Relaxed surfaces of Cs3As10Ga13 (R-3)

Miller indices refer to the conventional cell with roughly a = 15.3 Å, c = 18.7 Å. A slab's termination, or an adsorbate's site, needn't be the most stable one. Unless it was free, the lattice is the bulk crystal's, which may come from another functional.

A (21-31) slab (60 As, 18 Cs and 78 Ga atoms), relaxed in r2SCAN+rVV10 with the first 58 atoms held:
156
Lattice="10.7947 0 0 0.1501 24.1818 0 0 0 30.4429" pbc="T T F"
Ga 2.198 1.803 12.409
Cs 0.091 4.88 12.361
Ga 3.523 23.882 12.616
Ga 7.546 23.991 12.56
Ga 1.348 8.255 13.009
Ga 9.624 8.287 13.022
As 2.083 10.621 13.255
As 8.885 10.628 13.277
Ga 0.101 12.094 13.349
Cs 5.514 8.529 13.507
Cs 2.838 14.517 13.521
Cs 8.206 14.595 13.545
Cs 5.531 20.583 13.559
Ga 0.149 17.018 13.717
As 2.16 18.484 13.789
As 8.962 18.491 13.812
Ga 1.421 20.825 14.044
Ga 9.696 20.857 14.058
Ga 3.499 5.12 14.506
Ga 7.522 5.23 14.451
Cs 0.009 0.05 14.705
As 2.145 3.031 14.72
Ga 8.696 3.126 14.657
As 5.501 12.149 14.72
As 5.509 16.673 14.812
Ga 4.281 23.707 14.905
As 2.087 7.047 15.033
As 6.896 23.673 14.984
As 8.929 7.106 15.073
Ga 3.362 10.836 15.354
Ga 7.618 10.86 15.386
Ga 0.09 13.205 15.61
Ga 3.491 17.877 15.749
Ga 7.48 17.941 15.678
Ga 5.553 5.09 15.847
As 0.075 3.681 15.925
As 2.889 21.802 15.94
As 8.256 21.832 15.945
Ga 5.442 14.362 16.038
As 0.125 15.771 15.96
Ga 7.503 1.575 16.136
Ga 3.515 1.511 16.207
Ga 0.11 6.247 16.275
Ga 3.376 8.592 16.499
Ga 7.633 8.616 16.531
As 2.065 12.346 16.812
As 8.907 12.405 16.852
As 4.248 19.961 16.901
Ga 6.864 19.927 16.98
As 5.486 2.779 17.073
As 5.493 7.303 17.165
Ga 2.298 16.326 17.228
As 8.85 16.421 17.165
Cs 0.191 19.402 17.18
Ga 3.473 14.222 17.434
Ga 7.496 14.332 17.378
Ga 1.448 22.777 17.827
Ga 9.724 22.809 17.841
Cs 5.572 18.343 8.32
As 2.339 20.407 8.277
As 8.776 20.418 8.323
Cs 5.376 5.643 8.508
Cs 8.013 0.015 8.622
Ga 1.324 18.289 8.639
Cs 2.941 24.163 8.609
As 8.677 3.914 8.787
Ga 1.485 6.485 8.788
Ga 9.726 18.292 8.785
As 2.103 3.998 8.854
Ga 7.408 15.032 8.869
Ga 0.165 21.329 8.925
Ga 0.018 3.024 9.352
Ga 9.736 6.057 9.455
Cs 10.661 9.793 9.707
As 1.98 12.72 9.808
As 5.551 21.892 9.837
As 5.374 2.037 9.861
As 6.769 9.079 9.998
Ga 8.463 13.12 10.017
Ga 3.504 14.607 10.052
As 2.206 16.68 10.245
As 8.849 16.668 10.281
Ga 4.319 9.157 10.463
Ga 3.548 20.567 10.504
Ga 7.554 20.599 10.541
Ga 7.273 3.312 10.785
Ga 3.433 3.278 10.85
Ga 5.841 14.713 10.883
Ga 0.144 22.875 10.89
As 2.798 7.242 11.087
As 8.082 7.268 11.133
As 10.789 1.269 11.182
As 10.839 13.422 11.185
Ga 5.517 24.052 11.208
Ga 7.483 11.157 11.272
Ga 3.395 11.325 11.309
Ga 0.14 15.945 11.446
Ga 3.473 18.284 11.666
Ga 7.647 18.313 11.692
As 2.141 21.996 12.008
Ga 6.738 5.332 12.118
As 4.148 5.381 12.065
As 8.944 22.064 12.054
As 5.49 12.391 12.239
As 5.565 16.939 12.322
As 8.721 1.907 12.36
As 2.057 0.947 18.087
As 8.824 0.961 18.11
Ga 0.066 2.4 18.192
Cs 2.759 4.82 18.228
Cs 5.381 11.023 18.217
Cs 5.617 23.13 18.155
Cs 8.203 4.917 18.279
Ga 0.1 7.364 18.508
As 2.117 8.828 18.617
As 8.913 8.828 18.633
Ga 1.409 11.187 18.916
Ga 9.617 11.218 18.923
Ga 3.615 19.714 19.318
Ga 7.633 19.728 19.293
As 2.251 17.617 19.435
As 5.458 2.516 19.539
Ga 8.957 17.659 19.503
As 5.463 6.998 19.667
Ga 4.171 13.935 19.817
As 6.734 13.974 19.773
Cs 0.159 14.516 19.832
As 2.233 21.653 19.894
As 8.982 21.666 19.941
Ga 3.312 1.266 20.223
Ga 7.618 1.323 20.273
Ga 0.056 3.431 20.503
As 0.083 6.032 20.641
Ga 7.564 8.123 20.56
Ga 3.526 8.367 20.584
Ga 0.213 20.489 20.571
Ga 3.939 16.222 20.727
Ga 7.281 16.268 20.668
Ga 5.614 19.621 20.729
As 2.809 12.145 20.846
As 8.174 12.224 20.811
As 0.272 18.054 20.836
Ga 5.375 4.68 20.895
Ga 3.928 23.14 21.089
Ga 7.319 23.166 21.141
Ga 6.672 10.349 21.22
Ga 7.673 4.629 21.768
Ga 2.259 6.604 21.812
As 4.281 10.4 21.751
As 1.912 2.398 21.858
As 8.943 2.636 21.851
As 5.596 17.432 21.929
Ga 3.171 4.371 21.97
As 8.953 6.699 22.031
As 5.607 21.764 22.091
Cs 0.178 9.846 22.197

A (12-32) slab (60 As, 18 Cs and 78 Ga atoms), relaxed in r2SCAN+rVV10 with the first 64 atoms held:
156
Lattice="15.3013 0 0 0.0706 18.6679 0 0 0 30.1203" pbc="T T F"
Ga 2.365 8.86 12.542
As 13.05 18.223 12.593
Cs 3.919 1.566 12.847
As 11.543 1.564 12.847
As 0.074 2.784 12.846
Ga 0.117 12.143 12.771
Ga 0.024 0.341 12.946
As 0.067 9.699 12.871
As 3.899 10.92 12.87
Cs 11.524 10.918 12.87
As 2.463 12.928 13.123
Ga 13.078 3.624 13.175
Ga 3.268 5.073 13.649
Ga 12.186 14.409 13.582
As 5.813 4.695 13.94
As 7.706 1.193 14.006
Cs 9.644 4.73 13.964
As 8.646 8.223 14.015
Ga 7.68 10.561 14.044
Cs 5.853 14.015 14.001
As 9.672 14.001 13.964
Ga 6.902 17.554 14.081
As 2.844 7.368 14.447
As 12.556 7.386 14.506
Ga 12.593 16.641 14.514
Ga 3.033 16.764 14.535
Ga 1.501 3.621 14.706
As 13.994 12.898 14.72
Ga 10.033 1.192 14.889
Ga 5.39 10.428 14.912
Ga 14.492 8.862 15.024
Ga 1.109 18.151 15.008
Ga 6.753 6.787 15.113
Ga 8.672 16.076 15.096
Ga 13.06 5.078 15.232
Ga 2.472 14.51 15.208
Ga 6.291 2.65 15.414
As 9.17 12.04 15.4
Ga 4.83 8.174 15.585
Ga 10.57 8.297 15.607
As 10.608 17.552 15.614
As 5.019 17.571 15.673
Ga 0.96 7.384 16.04
As 0.086 5.077 16.114
Cs 2.009 10.924 16.12
Ga 0.182 14.377 16.076
As 14.518 16.715 16.106
Cs 13.449 1.54 16.156
As 1.978 1.575 16.181
As 13.492 10.937 16.157
Ga 4.524 1.198 16.471
Ga 10.977 10.529 16.539
Ga 10.015 2.647 16.946
As 5.4 12.01 16.997
Ga 7.768 5.929 17.175
As 7.795 15.239 17.249
As 7.718 3.486 17.274
Cs 3.873 4.705 17.274
As 11.55 4.707 17.273
Ga 7.745 12.796 17.349
As 3.963 14.019 17.251
Cs 11.64 14.02 17.25
As 10.113 6.715 17.527
Ga 5.498 16.079 17.578
As 5.237 5.874 8.027
As 7.735 9.145 8.272
Cs 3.646 16.735 8.338
As 3.885 7.852 8.512
Ga 7.315 6.857 8.782
Cs 1.803 10.776 8.986
Ga 5.526 9.547 9.136
As 0.097 7.5 9.435
As 13.462 10.87 9.439
As 0.971 14.193 9.409
As 2.05 1.461 9.472
Cs 13.617 1.579 9.558
Ga 11.081 11.231 9.637
Ga 4.464 1.97 9.659
As 10.326 13.578 9.744
As 4.873 13.607 9.895
Ga 4.959 4.394 9.968
Ga 14.885 5.308 10.125
As 6.282 0.346 10.171
Ga 9.116 9.769 10.217
Ga 10.587 4.257 10.386
Ga 8.673 5.783 10.524
Ga 2.35 7.426 10.474
Ga 14.432 12.877 10.625
Ga 1.184 3.498 10.708
Ga 0.302 16.097 10.667
Ga 5.388 11.394 10.821
Ga 10.039 1.975 10.852
Ga 13.938 8.896 10.895
Ga 6.638 14.861 10.917
Ga 12.277 14.029 11.043
As 1.545 18.245 11.036
Ga 2.839 14.382 11.102
As 2.981 5.109 11.22
As 12.66 5.139 11.242
Ga 13.198 16.223 11.171
Cs 9.609 17.091 11.421
Ga 7.691 1.859 11.626
Ga 8.707 13.497 11.574
As 6.832 4.258 11.667
As 7.734 11.25 11.702
As 5.76 17.154 11.733
As 9.639 7.777 11.774
Cs 5.71 7.743 11.937
Ga 12.203 7.462 12.01
Ga 3.266 16.656 12.108
Ga 4.596 8.282 18.012
Ga 10.961 17.476 18.11
Cs 2.152 17.196 18.183
As 13.524 17.162 18.346
As 2.103 7.784 18.387
As 0.128 13.689 18.419
As 0.96 2.013 18.453
Ga 0.101 4.411 18.494
Ga 14.457 11.441 18.547
Cs 13.554 7.848 18.699
As 10.433 1.132 18.879
As 4.811 1.161 18.901
Ga 9.966 8.715 18.949
Ga 5.023 10.557 19.019
As 6.318 6.694 19.084
Ga 10.887 10.909 19.078
Ga 1.225 10.077 19.203
Ga 9.226 16.042 19.225
Ga 13.054 4.295 19.268
Ga 2.474 13.544 19.299
Ga 6.608 2.772 19.412
Ga 7.56 8.841 19.453
Ga 8.731 12.061 19.495
Ga 14.42 0.487 19.596
Ga 5.512 17.512 19.646
Ga 12.506 2.013 19.734
As 1.51 5.924 19.949
Ga 14.048 15.169 19.903
Ga 8.208 0.962 19.995
Ga 2.833 1.876 20.152
As 2.99 11.331 20.225
As 12.837 11.36 20.376
Ga 3.328 4.301 20.461
Ga 12.083 13.707 20.484
Cs 9.476 4.692 20.563
As 5.742 4.81 20.648
As 6.891 10.745 20.711
As 9.702 14.068 20.681
As 7.765 17.438 20.685
Ga 2.336 15.391 20.984
Cs 6.06 14.162 21.134
Ga 0.548 18.081 21.338
As 3.978 17.086 21.608
Cs 4.216 8.203 21.782
As 0.127 15.793 21.849
As 2.555 0.396 22.093

A (10-11) slab (20 As, 6 Cs and 26 Ga atoms), relaxed in r2SCAN+rVV10 with the first 16 atoms held:
52
Lattice="10.7947 0 0 -0.05 10.7945 0 0 0 27.2295" pbc="T T F"
Ga 3.162 0.125 12.302
Ga 7.418 0.085 12.295
Cs 5.314 2.813 13.53
Ga 1.148 3.382 13.55
Ga 9.424 3.355 13.527
As 7.955 5.488 13.546
As 2.589 5.505 13.57
Ga 1.121 7.638 13.589
Ga 9.396 7.612 13.566
Cs 5.231 8.181 13.586
Ga 3.176 0.114 14.822
Ga 7.433 0.075 14.814
As 1.887 2.118 15.54
As 8.729 2.056 15.505
As 1.859 8.921 15.564
As 8.662 8.898 15.568
Cs 2.518 0.202 8.145
Ga 5.326 9.069 8.789
As 5.291 2.11 9.38
Ga 10.576 1.81 9.648
Ga 3.755 7.851 10.298
Ga 6.895 7.898 10.262
Ga 7.014 3.323 10.525
Ga 3.571 3.371 10.562
Ga 10.648 10.191 10.647
Cs 10.649 5.564 10.677
As 5.301 0.032 10.762
Ga 3.942 5.634 11.382
As 6.627 5.581 11.436
As 1.783 2.067 11.495
As 8.767 2.065 11.523
As 1.845 8.887 11.517
As 8.712 8.889 11.566
As 3.93 5.509 15.666
Ga 6.548 5.424 15.794
As 5.299 0.06 16.14
Cs 10.67 5.504 16.088
Ga 10.72 1.401 16.912
Ga 10.66 9.624 16.927
Ga 7.307 3.384 16.987
Ga 7.189 7.507 16.965
Ga 3.356 7.599 17.008
Ga 3.133 3.546 17.101
Ga 5.225 2.299 17.311
As 5.272 8.966 17.72
Ga 8.813 4.477 18.527
Ga 1.694 6.644 18.571
As 10.639 2.95 18.966
As 8.497 6.842 19.013
As 10.618 8.121 18.985
As 1.921 4.274 19.104
Cs 8.061 10.779 19.366

A (10-10) slab (60 As, 18 Cs and 78 Ga atoms), relaxed in r2SCAN+rVV10:
156
Lattice="15.2305 0 0 0 18.7833 0 0 0 30.1511" pbc="T T F"
As 0.058 3.349 8.243
Cs 3.908 4.317 8.285
As 11.256 4.852 8.613
Ga 12.976 3.111 8.798
Ga 0.067 5.684 8.753
Ga 13.001 6.536 9.088
As 3.241 8.212 9.119
Cs 5.86 17.225 9.205
As 7.604 13.729 9.355
As 9.444 17.27 9.447
As 5.638 7.785 9.463
Cs 9.3 7.849 9.539
As 6.758 1.869 9.563
Ga 11.846 17.392 9.614
Ga 14.004 15.87 9.847
As 2.889 1.17 9.888
Ga 14.678 12.453 9.973
As 12.405 1.138 10.072
Ga 7.496 4.055 10.073
Ga 8.115 11.503 10.1
Ga 1.541 6.794 10.298
Ga 12.649 10.8 10.264
Ga 0.922 2.588 10.515
Ga 2.827 10.156 10.468
As 9.949 4.315 10.631
Ga 8.528 0.466 10.729
Ga 6.477 9.757 10.753
Ga 5.72 13.664 10.8
Ga 9.093 15.192 10.796
As 12.866 8.287 10.915
Ga 6.142 5.889 11.034
As 10.374 11.329 11.135
Ga 4.856 1.923 11.22
Ga 2.214 18.147 11.249
Ga 10.41 1.93 11.251
As 4.729 11.41 11.268
Ga 14.34 1.169 11.597
As 15.144 17.545 11.601
As 1.94 4.696 11.732
Ga 0.048 8.198 11.676
As 0.807 10.618 11.712
As 13.323 14.046 11.694
Cs 1.936 14.23 11.721
Ga 10.799 13.679 11.894
As 4.37 4.267 12.037
Cs 13.224 4.669 12.064
Ga 9.832 5.833 12.666
Ga 5.365 15.231 12.696
As 7.688 15.955 12.813
Ga 7.574 6.662 12.872
Cs 3.881 7.744 12.934
As 11.398 7.838 12.894
As 7.567 9.098 12.88
Cs 11.363 17.141 12.948
Ga 7.672 18.386 12.862
As 3.839 17.275 12.958
Ga 5.439 0.499 13.14
Ga 9.899 9.921 13.119
As 10.9 1.967 13.72
Ga 4.379 11.363 13.71
As 13.344 1.57 13.964
Cs 1.937 1.672 14.003
As 15.209 7.414 14
As 1.862 10.958 13.961
Cs 13.336 10.967 14.005
As 14.281 14.45 13.963
Ga 15.115 16.804 13.951
Ga 0.889 5.092 14.085
As 10.435 13.67 14.391
Ga 4.887 4.279 14.531
Ga 10.449 4.318 14.507
As 4.781 13.697 14.539
Ga 8.983 0.466 14.711
Ga 6.197 9.927 14.749
As 2.283 16.836 14.839
Ga 6.766 5.789 14.989
Ga 12.921 7.419 14.962
Ga 8.515 15.125 14.964
Ga 14.331 3.658 15.187
Ga 9.925 11.364 15.189
Ga 0.849 12.995 15.163
As 5.332 1.947 15.312
Ga 1.418 8.856 15.402
Ga 13.863 18.318 15.441
As 2.834 5.086 15.612
Ga 2.728 14.505 15.62
Ga 12.397 14.465 15.644
As 12.411 5.113 15.76
Cs 9.509 7.816 16.146
Ga 6.726 13.691 16.067
Cs 5.678 17.111 16.148
Ga 7.731 1.979 16.2
As 8.565 4.333 16.189
As 5.753 7.826 16.19
As 7.636 11.37 16.151
As 9.502 17.213 16.187
Ga 3.237 7.421 16.442
As 11.946 16.816 16.431
Ga 12.947 8.862 17.032
Ga 2.176 18.285 17.011
As 3.777 1.508 17.193
Cs 11.483 1.642 17.204
Cs 3.734 11.039 17.217
Ga 15.174 0.397 17.289
As 15.158 2.829 17.338
As 0.048 9.685 17.271
As 11.448 10.945 17.257
Ga 0.041 12.121 17.279
Ga 2.25 3.553 17.455
Ga 13.014 12.95 17.485
Cs 9.622 14.114 18.087
As 3.245 14.516 18.114
Ga 12.047 5.105 18.258
Cs 5.679 4.553 18.43
As 6.808 8.166 18.439
As 5.675 14.087 18.42
As 7.702 1.238 18.55
As 9.523 4.737 18.457
Ga 7.567 10.586 18.475
Ga 8.506 17.615 18.554
Ga 5.401 0.637 18.902
As 2.886 7.373 18.883
Ga 2.76 16.861 18.932
Ga 12.436 16.853 18.9
As 12.472 7.454 19.016
Ga 1.473 12.895 19.117
As 9.98 10.496 19.236
Ga 13.753 3.591 19.355
Ga 1.896 5.12 19.351
Ga 1.138 9.026 19.399
Ga 14.318 18.317 19.422
As 12.897 14.468 19.52
Ga 6.693 16.195 19.636
Ga 4.789 8.627 19.683
Ga 10.197 7.983 19.887
Ga 6.075 11.989 19.853
Ga 14.731 7.28 20.051
Ga 0.12 14.728 20.079
As 10.441 17.645 20.079
Ga 8.168 6.331 20.178
Ga 8.842 2.913 20.305
As 4.727 17.613 20.263
Ga 11 1.391 20.538
Cs 13.546 10.934 20.612
As 0.858 16.915 20.588
As 13.402 1.514 20.704
As 1.978 10.998 20.688
As 0.011 5.054 20.796
Cs 1.755 1.558 20.946
As 4.374 10.571 21.032
Ga 9.845 12.248 21.063
Ga 7.548 13.1 21.399
Ga 9.87 15.673 21.353
As 11.59 13.932 21.538
Cs 3.707 14.466 21.866
As 7.557 15.435 21.908

A (3-2-12) slab (60 As, 18 Cs and 78 Ga atoms), relaxed in r2SCAN+rVV10 with the first 52 atoms held:
156
Lattice="15.3013 0 0 -0.0706 18.6679 0 0 0 29.0608" pbc="T T F"
Ga 5.409 9.773 12.593
Ga 10.123 0.493 12.678
Ga 7.762 18.299 12.84
As 3.899 7.724 12.919
Cs 11.524 7.723 12.917
As 7.737 8.94 12.884
As 7.706 15.855 12.925
Cs 3.919 17.072 12.892
As 11.543 17.071 12.891
Ga 7.68 6.496 12.97
Ga 5.39 5.634 13.132
Ga 10.033 15.022 13.216
Ga 4.524 13.531 13.746
Ga 10.977 4.132 13.766
As 13.492 4.628 14.024
Cs 2.009 4.658 13.999
Ga 0.117 8.221 14.04
As 1.978 13.93 14.006
Cs 13.449 13.942 13.965
As 0.074 17.477 14.042
Ga 1.021 1.118 14.118
Ga 14.404 10.451 14.166
Ga 4.943 1.855 14.459
As 4.905 11.222 14.53
As 10.494 11.271 14.494
Ga 10.683 1.875 14.582
As 9.17 5.707 14.815
Ga 6.291 15.009 14.766
As 2.463 8.15 14.898
Ga 13.078 17.445 14.943
Ga 8.611 9.774 15.036
As 6.867 0.377 15.056
Ga 14.553 2.566 15.177
As 0.995 11.963 15.158
As 5.4 4.191 15.315
Ga 10.015 13.563 15.27
As 13.994 6.633 15.399
Ga 1.501 15.999 15.447
Ga 12.48 10.465 15.631
As 2.957 1.118 15.683
As 12.669 1.069 15.72
Ga 2.92 10.485 15.754
Ga 8.76 1.889 16.047
Ga 6.841 11.222 16.095
Ga 7.745 4.119 16.173
Cs 5.853 7.682 16.214
As 9.672 7.712 16.189
As 7.718 13.531 16.171
As 5.813 17.078 16.207
Cs 9.644 17.066 16.248
Ga 12.186 8.208 16.448
Ga 3.268 17.477 16.467
As 0.297 2.802 8.254
As 15.215 9.351 8.276
Cs 11.457 11.013 8.34
Cs 4.015 1.993 8.364
Ga 2.528 12.565 8.444
As 11.483 1.273 8.476
As 3.941 10.655 8.523
Ga 13.213 2.987 8.622
Ga 0.288 11.674 8.676
Ga 15.29 0.538 8.943
Ga 13.032 18.195 9.013
Cs 5.936 7.747 9.237
Ga 2.199 9.094 9.165
As 9.631 7.724 9.548
As 7.749 11.159 9.455
Ga 12.479 14.393 9.545
Cs 9.514 16.982 9.49
As 5.867 17.166 9.492
Ga 3.501 16.591 9.63
Ga 12.032 7.32 9.673
As 2.805 5.141 9.789
Ga 6.843 4.352 10.041
As 12.576 4.924 10.049
Ga 2.923 14.286 10.04
Ga 8.346 13.332 10.246
Ga 7.815 2.184 10.28
Ga 14.005 8.78 10.312
As 1.577 18.161 10.415
Ga 1.005 3.616 10.544
Ga 5.47 11.177 10.489
As 10.174 1.881 10.589
As 14.398 12.76 10.569
As 8.76 5.775 10.802
Ga 6.676 15.096 10.776
Ga 2.336 7.256 10.891
As 12.982 16.568 10.916
Ga 9.139 9.807 11.012
As 6.287 0.404 11.056
Ga 4.657 4.391 11.149
As 10.606 13.606 11.227
Ga 10.614 4.238 11.35
As 4.874 13.501 11.296
Ga 1.011 14.3 11.582
Ga 14.489 4.972 11.661
Ga 0.053 16.569 11.75
As 2.051 1.537 11.777
As 0.034 7.281 11.783
As 13.456 10.828 11.784
Ga 4.568 2.087 12.019
Ga 10.915 11.274 12.041
Cs 13.442 1.482 12.056
Cs 2.07 10.836 12.052
Ga 13.062 15.973 17.009
Cs 3.834 13.792 17.141
Cs 11.762 4.606 17.163
Ga 2.465 6.743 17.196
As 0.07 3.417 17.344
As 3.993 4.674 17.339
Ga 0.131 5.873 17.281
Ga 0.028 12.697 17.331
As 11.564 13.91 17.342
As 0.107 15.144 17.299
Ga 2.43 2.73 17.485
Ga 13.055 11.742 17.602
Ga 12.264 1.087 18.187
Ga 3.371 10.305 18.2
As 9.703 1.41 18.369
As 5.833 10.869 18.433
Cs 5.802 1.591 18.457
As 7.697 4.971 18.489
Ga 7.705 14.407 18.466
Ga 6.965 16.769 18.547
Ga 8.76 7.21 18.581
Cs 9.586 10.854 18.623
Ga 12.395 8.152 18.916
As 2.911 17.459 18.939
As 12.614 17.444 18.962
As 1.603 11.901 19.098
Ga 3.356 8.072 19.178
Ga 1.993 1.057 19.274
Ga 13.964 2.555 19.268
As 10.102 14.302 19.3
As 14.26 6.538 19.41
Ga 6.735 8.578 19.374
Ga 15.203 10.116 19.422
Ga 1.185 15.762 19.449
Ga 9.406 3.618 19.54
Ga 10.414 16.666 19.57
Ga 0.997 7.902 19.661
Ga 5.36 4.889 19.754
As 12.889 10.482 19.794
As 8.621 18.28 19.753
As 6.341 12.813 19.888
Ga 4.974 16.569 19.93
Ga 14.853 17.534 20.131
As 10.499 7.413 20.318
Ga 4.406 14.204 20.447
Ga 11.175 5.139 20.462
As 5.141 7.293 20.571
As 13.535 4.582 20.719
As 2.016 13.744 20.693
Cs 13.53 13.832 20.744
As 0.111 1.135 20.757
Cs 1.892 4.617 21.078
